Relaxed structures: P63/mcm Hf5Al3N(10-10) on Fd-3m LaRh2(100)

2 cells of Hf5Al3N(10-10) on 3 of LaRh2(100), with [0001] along [011]; the film is strained by +0.7% and −4.2% in the plane and +1.5% along its normal. The learned potential PET-MAD placed the film on the substrate, for up to three pairs of terminations. DFT then relaxed up to 6 Å on each side of the interface, with the rest of the substrate held and the rest of the film rigid, and the same atoms of each slab alone.

The interface (24 Al, 40 Hf, 21 La, 8 N and 42 Rh atoms), relaxed in r2SCAN+rVV10:
135
Lattice="5.3938 0 0 0 16.1814 0 0 0 40.32" pbc="T T F"
La 5.388 2.683 6.885
La 5.388 8.077 6.885
La 5.388 13.47 6.885
Rh 2.696 1.275 7.763
Rh 2.699 4.1 7.753
Rh 2.696 6.669 7.763
Rh 2.699 9.494 7.753
Rh 2.696 12.063 7.763
Rh 2.699 14.887 7.753
La 5.389 5.382 8.752
La 5.389 10.775 8.752
La 5.389 16.169 8.752
Rh 1.351 2.692 9.571
Rh 4.042 2.69 9.572
Rh 1.351 8.086 9.571
Rh 4.042 8.084 9.572
Rh 1.351 13.479 9.571
Rh 4.042 13.478 9.572
La 2.695 5.392 10.602
La 2.695 10.786 10.602
La 2.695 16.179 10.602
Rh 0.001 1.346 11.5
Rh 0.001 4.036 11.505
Rh 0.001 6.74 11.5
Rh 0.001 9.43 11.505
Rh 0.001 12.134 11.5
Rh 0.001 14.824 11.505
La 2.697 2.697 12.469
La 2.697 8.091 12.469
La 2.697 13.485 12.469
Rh 1.348 0 13.423
Rh 4.045 0 13.423
Rh 1.348 5.394 13.423
Rh 4.045 5.394 13.423
Rh 1.348 10.788 13.423
Rh 4.045 10.788 13.423
La 0.025 13.47 14.337
La 0.013 2.706 14.358
La 5.389 8.125 14.364
Rh 2.732 1.351 15.26
Rh 2.681 4.037 15.293
Rh 2.65 6.741 15.334
Rh 2.622 9.412 15.33
Rh 2.771 14.823 15.323
Rh 2.697 12.136 15.353
La 5.3 5.479 16.227
La 5.344 10.797 16.286
La 0.172 16.171 16.253
Rh 4.105 2.674 17.122
Rh 1.366 2.644 17.185
Rh 4.066 8.112 17.187
Rh 4.12 13.47 17.237
Rh 1.512 13.562 17.297
Rh 1.344 7.937 17.415
La 2.525 5.195 18.156
La 2.617 10.382 18.229
La 3.005 0.457 18.261
Rh 5.322 4.12 18.948
Rh 0.197 12.181 19.113
Rh 0.022 14.855 19.153
Rh 0.284 1.445 19.352
Rh 4.738 6.915 19.442
Rh 0.036 9.413 19.38
Hf 2.887 13.503 19.596
Al 1.753 7.777 20.216
Al 4.1 2.849 20.567
Al 4.205 11.077 20.777
Al 1.545 15.881 20.754
Hf 0.391 5.357 21.143
Hf 3.134 5.429 21.262
Hf 0.233 13.454 21.286
Hf 4.338 8.451 21.831
Hf 1.538 10.296 21.839
Hf 4.291 0.355 21.886
Hf 1.551 2.21 21.887
Hf 1.672 7.545 23.43
N 0.299 9.359 23.417
N 2.977 9.354 23.437
Al 1.757 12.665 23.442
N 0.218 1.287 23.457
N 2.926 1.304 23.471
Hf 4.294 3.111 23.48
Al 1.638 4.545 23.496
Al 4.397 6.138 23.532
Hf 4.333 11.165 23.537
Al 4.147 14.17 23.462
Hf 1.563 15.664 23.53
Hf 1.634 10.282 25.036
Hf 4.29 0.363 25.06
Hf 1.604 2.203 25.065
Hf 4.338 8.466 25.052
Hf 0.274 5.323 25.814
Hf 2.972 5.325 25.824
Hf 0.274 13.413 25.814
Hf 2.972 13.416 25.824
Al 4.321 2.892 26.31
Al 1.623 7.756 26.308
Al 4.321 10.983 26.31
Al 1.623 15.846 26.308
Al 1.62 3.707 27.693
Al 4.324 6.939 27.699
Al 1.62 11.798 27.693
Al 4.324 15.03 27.699
Hf 0.275 1.277 28.188
Hf 2.971 1.278 28.182
Hf 0.275 9.367 28.188
Hf 2.971 9.369 28.182
Hf 4.32 4.401 28.919
Hf 1.626 6.246 28.92
Hf 4.32 12.491 28.919
Hf 1.626 14.336 28.92
Hf 1.622 3.491 30.527
N 0.273 5.32 30.508
N 2.971 5.32 30.51
Hf 4.326 7.149 30.53
Hf 1.622 11.582 30.527
N 0.273 13.41 30.508
N 2.971 13.411 30.51
Hf 4.326 15.24 30.53
Al 1.635 0.504 30.554
Al 4.314 2.045 30.554
Al 1.635 8.595 30.554
Al 4.314 10.136 30.554
Hf 4.317 4.393 32.068
Hf 1.622 6.248 32.066
Hf 4.317 12.483 32.068
Hf 1.622 14.338 32.066
Hf 0.278 1.264 32.92
Hf 2.977 1.287 32.941
Hf 0.278 9.355 32.92
Hf 2.977 9.378 32.941
Al 1.61 3.784 33.446
Al 4.312 6.857 33.447
Al 1.61 11.875 33.446
Al 4.312 14.948 33.447

The strained slab of P63/mcm Hf5Al3N(10-10) alone (24 Al, 40 Hf and 8 N atoms), relaxed in r2SCAN+rVV10:
72
Lattice="5.3938 0 0 0 16.1814 0 0 0 25.92" pbc="T T F"
Al 4.291 2.855 6.529
Al 1.578 7.762 6.53
Al 4.276 10.95 6.529
Al 1.56 15.851 6.529
Hf 2.961 13.438 7.049
Hf 0.259 5.288 7.096
Hf 2.956 5.33 7.055
Hf 0.263 13.365 7.095
Hf 4.3 0.343 7.887
Hf 1.605 2.186 7.883
Hf 4.298 8.431 7.883
Hf 1.607 10.273 7.887
N 0.259 1.266 9.431
N 2.955 1.262 9.429
Hf 4.31 3.092 9.438
Al 1.627 4.531 9.431
Al 4.295 6.087 9.431
Hf 1.605 7.525 9.439
N 0.259 9.355 9.429
N 2.957 9.351 9.431
Hf 4.312 11.181 9.439
Al 1.633 12.623 9.429
Al 4.298 14.177 9.43
Hf 1.605 15.617 9.438
Hf 4.307 0.345 11.029
Hf 1.612 2.181 11.028
Hf 4.307 8.436 11.028
Hf 1.613 10.272 11.028
Hf 0.262 5.308 11.773
Hf 2.959 5.31 11.783
Hf 0.262 13.398 11.773
Hf 2.959 13.401 11.783
Al 4.308 2.877 12.268
Al 1.611 7.741 12.267
Al 4.308 10.968 12.268
Al 1.611 15.831 12.267
Al 1.607 3.692 13.652
Al 4.311 6.924 13.658
Al 1.607 11.783 13.652
Al 4.311 15.015 13.658
Hf 0.262 1.262 14.146
Hf 2.958 1.263 14.141
Hf 0.262 9.352 14.146
Hf 2.958 9.354 14.141
Hf 4.308 4.386 14.878
Hf 1.614 6.231 14.878
Hf 4.308 12.476 14.878
Hf 1.614 14.321 14.878
Al 1.623 0.489 16.513
Al 4.302 2.03 16.512
Hf 1.609 3.476 16.486
N 0.261 5.304 16.466
N 2.959 5.305 16.469
Hf 4.314 7.134 16.489
Al 1.623 8.58 16.513
Al 4.302 10.121 16.512
Hf 1.609 11.567 16.486
N 0.261 13.395 16.466
N 2.959 13.396 16.469
Hf 4.314 15.225 16.489
Hf 4.304 4.378 18.027
Hf 1.61 6.232 18.025
Hf 4.304 12.468 18.027
Hf 1.61 14.323 18.025
Hf 0.266 1.249 18.879
Hf 2.965 1.272 18.899
Hf 0.266 9.34 18.879
Hf 2.965 9.363 18.899
Al 1.597 3.769 19.404
Al 4.299 6.842 19.405
Al 1.597 11.86 19.404
Al 4.299 14.933 19.405

The interface (24 Al, 40 Hf, 21 La, 8 N and 42 Rh atoms), relaxed in r2SCAN+rVV10:
135
Lattice="5.3938 0 0 0 16.1814 0 0 0 40.32" pbc="T T F"
Rh 2.76 0.984 6.682
Rh 2.76 6.378 6.682
Rh 2.76 11.772 6.682
La 5.363 0.094 6.974
La 5.363 5.488 6.974
La 5.363 10.882 6.974
Rh 1.351 2.643 8.214
Rh 4.039 2.663 8.234
Rh 1.351 8.037 8.214
Rh 4.039 8.057 8.234
Rh 1.351 13.43 8.214
Rh 4.039 13.451 8.234
La 2.682 5.227 9.11
La 2.682 10.621 9.11
La 2.682 16.015 9.11
Rh 5.39 1.339 10.039
Rh 0.004 4.075 10.024
Rh 5.39 6.732 10.039
Rh 0.004 9.469 10.024
Rh 5.39 12.126 10.039
Rh 0.004 14.863 10.024
La 2.693 2.604 11.012
La 2.693 7.997 11.012
La 2.693 13.391 11.012
Rh 1.348 0 11.979
Rh 4.045 0 11.979
Rh 1.348 5.394 11.979
Rh 4.045 5.394 11.979
Rh 1.348 10.788 11.979
Rh 4.045 10.788 11.979
La 0 2.697 12.932
La 0 8.091 12.932
La 0 13.485 12.932
Rh 2.697 1.349 13.886
Rh 2.697 4.045 13.886
Rh 2.697 6.742 13.886
Rh 2.697 9.439 13.886
Rh 2.697 12.136 13.886
Rh 2.697 14.833 13.886
La 5.381 16.138 14.711
La 0.063 10.648 14.81
La 5.359 5.403 14.851
Rh 4.052 2.802 15.739
Rh 4.132 13.434 15.724
Rh 1.351 13.458 15.711
Rh 1.354 2.71 15.802
Rh 1.335 8.111 15.878
Rh 4.048 8.078 15.904
La 2.652 15.996 16.577
La 2.625 5.4 16.754
La 2.843 11.215 16.927
Rh 5.217 1.019 17.234
Rh 0.168 11.885 17.526
Rh 5.388 6.594 17.814
Rh 5.345 3.809 17.916
Rh 0.037 9.319 18.141
La 2.61 8.235 18.506
La 2.892 2.61 18.604
La 0.232 14.216 18.641
Rh 3.22 15.58 19.275
Rh 0.789 0.95 19.517
Al 4.208 5.469 19.771
Al 1.267 11.101 19.836
Rh 1.474 5.273 19.909
Rh 4.099 11.136 19.864
Al 0.163 3.066 20.462
Al 2.998 13.375 20.556
Hf 5.082 8.721 20.733
Hf 4.462 0.407 21.29
Hf 2.338 7.121 21.44
Hf 1.772 15.75 21.456
Hf 2.954 3.244 22.161
Hf 2.994 11.088 22.216
Hf 0.298 12.937 22.165
Hf 0.271 5.019 22.338
Al 0.263 7.422 23.563
Al 3.099 8.734 23.646
Al 3.001 0.755 23.705
Hf 0.271 2.198 23.728
N 4.319 12.031 23.69
N 1.603 12.065 23.703
Hf 2.966 13.88 23.721
Al 0.215 15.374 23.698
N 1.606 4.031 23.76
N 4.289 4.015 23.752
Hf 0.298 10.249 23.79
Hf 2.958 5.809 23.916
Hf 2.972 11.14 25.327
Hf 0.254 13.005 25.32
Hf 2.961 3.065 25.35
Hf 0.259 4.932 25.39
Hf 1.629 8.038 26.085
Hf 4.326 8.036 26.075
Hf 1.629 16.129 26.085
Hf 4.326 16.126 26.075
Al 0.281 2.378 26.568
Al 2.978 5.605 26.57
Al 0.281 10.469 26.568
Al 2.978 13.696 26.57
Al 2.981 1.562 27.959
Al 0.277 6.42 27.953
Al 2.981 9.652 27.959
Al 0.277 14.511 27.953
Hf 1.628 3.991 28.443
Hf 4.326 3.99 28.448
Hf 1.628 12.082 28.443
Hf 4.326 12.08 28.448
Hf 0.283 0.868 29.18
Hf 2.978 7.114 29.179
Hf 0.283 8.959 29.18
Hf 2.978 15.204 29.179
Hf 2.983 1.771 30.79
Al 0.293 3.217 30.814
Al 2.972 4.758 30.814
Hf 0.279 6.204 30.788
N 1.629 8.033 30.77
N 4.325 8.033 30.768
Hf 2.983 9.862 30.79
Al 0.293 11.308 30.814
Al 2.972 12.849 30.814
Hf 0.279 14.295 30.788
N 1.629 16.124 30.77
N 4.325 16.123 30.768
Hf 0.28 0.87 32.327
Hf 2.974 7.106 32.329
Hf 0.28 8.96 32.327
Hf 2.974 15.196 32.329
Hf 1.635 4 33.201
Hf 4.33 3.977 33.181
Hf 1.635 12.091 33.201
Hf 4.33 12.068 33.181
Al 2.969 1.48 33.707
Al 0.267 6.497 33.706
Al 2.969 9.57 33.707
Al 0.267 14.588 33.706

The interface (24 Al, 40 Hf, 21 La, 8 N and 42 Rh atoms), relaxed in r2SCAN+rVV10:
135
Lattice="5.3938 0 0 0 16.1814 0 0 0 40.32" pbc="T T F"
Rh 2.698 1.316 6.997
Rh 2.697 4.061 6.992
Rh 2.698 6.709 6.997
Rh 2.697 9.455 6.992
Rh 2.698 12.103 6.997
Rh 2.697 14.849 6.992
La 5.386 0.004 7.374
La 5.386 5.398 7.374
La 5.386 10.791 7.374
Rh 1.292 2.694 8.701
Rh 4.101 2.695 8.703
Rh 1.292 8.088 8.701
Rh 4.101 8.089 8.703
Rh 1.292 13.481 8.701
Rh 4.101 13.483 8.703
La 2.692 5.391 9.589
La 2.692 10.785 9.589
La 2.692 16.179 9.589
Rh 5.391 1.316 10.57
Rh 0 4.071 10.573
Rh 5.391 6.71 10.57
Rh 0 9.465 10.573
Rh 5.391 12.104 10.57
Rh 0 14.859 10.573
La 2.695 2.696 11.494
La 2.695 8.09 11.494
La 2.695 13.483 11.494
Rh 1.348 0 12.506
Rh 4.045 0 12.506
Rh 1.348 5.394 12.506
Rh 4.045 5.394 12.506
Rh 1.348 10.788 12.506
Rh 4.045 10.788 12.506
La 0 2.697 13.459
La 0 8.091 13.459
La 0 13.485 13.459
Rh 2.739 1.342 14.447
Rh 2.659 4.046 14.443
Rh 2.586 6.748 14.426
Rh 2.705 9.428 14.371
Rh 2.681 12.138 14.373
Rh 2.799 14.819 14.422
La 0.222 0.042 15.313
La 5.162 5.354 15.313
La 5.38 10.785 15.334
Rh 4.079 8.055 16.23
Rh 1.293 13.511 16.22
Rh 1.322 2.711 16.335
Rh 4.083 2.683 16.334
Rh 1.355 8.196 16.392
Rh 4.016 13.367 16.399
La 2.675 10.771 17.156
La 2.282 5.666 17.298
La 3.094 15.88 17.284
Rh 0.137 1.295 18.42
Rh 5.28 4.06 18.438
La 2.701 2.676 18.656
La 4.311 8.022 18.783
La 1.03 13.532 18.777
Rh 1.005 9.889 19.005
Rh 4.315 11.67 19.002
Rh 3.781 15.887 19.846
Rh 1.658 5.648 19.862
Al 1.336 0.194 20.527
Al 4.087 5.173 20.517
Al 1.445 8.139 20.709
Al 3.874 13.409 20.711
Hf 5.36 2.654 20.899
Hf 2.646 10.781 20.935
Hf 5.343 10.76 21.329
Hf 2.658 2.72 21.63
Hf 3.952 7.617 22.208
Hf 1.339 13.923 22.215
Hf 1.202 5.774 22.28
Hf 4.076 15.779 22.283
Al 3.909 10.04 23.634
Al 1.373 11.503 23.634
Hf 1.352 0.49 23.719
Al 4.148 1.929 23.709
Al 1.135 3.433 23.707
Hf 3.931 4.875 23.722
N 2.603 6.682 23.725
Hf 1.27 8.561 23.689
Hf 4.016 12.986 23.688
N 2.677 14.858 23.731
N 5.28 6.766 23.759
N 0 14.788 23.753
Hf 1.253 5.804 25.346
Hf 3.954 7.664 25.31
Hf 1.322 13.881 25.31
Hf 4.023 15.742 25.344
Hf 2.639 2.681 26.049
Hf 2.639 10.772 26.049
Hf 5.337 2.684 26.059
Hf 5.337 10.774 26.059
Al 1.292 0.251 26.544
Al 3.988 5.114 26.543
Al 1.292 8.341 26.544
Al 3.988 13.205 26.543
Al 3.985 1.065 27.927
Al 1.295 4.298 27.933
Al 3.985 9.156 27.927
Al 1.295 12.389 27.933
Hf 2.64 6.726 28.422
Hf 5.336 6.727 28.417
Hf 2.64 14.816 28.422
Hf 5.336 14.818 28.417
Hf 1.292 1.759 29.154
Hf 3.991 3.604 29.154
Hf 1.292 9.85 29.154
Hf 3.991 11.695 29.154
N 2.639 2.678 30.742
N 5.336 2.679 30.744
N 2.639 10.769 30.742
N 5.336 10.769 30.744
Hf 3.987 0.85 30.762
Hf 1.297 4.507 30.765
Al 4.001 5.953 30.788
Al 1.286 7.494 30.788
Hf 3.987 8.94 30.762
Hf 1.297 12.598 30.765
Al 4.001 14.044 30.788
Al 1.286 15.585 30.788
Hf 1.288 1.751 32.303
Hf 3.988 3.606 32.301
Hf 1.288 9.842 32.303
Hf 3.988 11.697 32.301
Hf 2.643 6.713 33.155
Hf 5.343 6.737 33.175
Hf 2.643 14.804 33.155
Hf 5.343 14.827 33.175
Al 3.975 1.143 33.68
Al 1.283 4.216 33.681
Al 3.975 9.234 33.68
Al 1.283 12.307 33.681
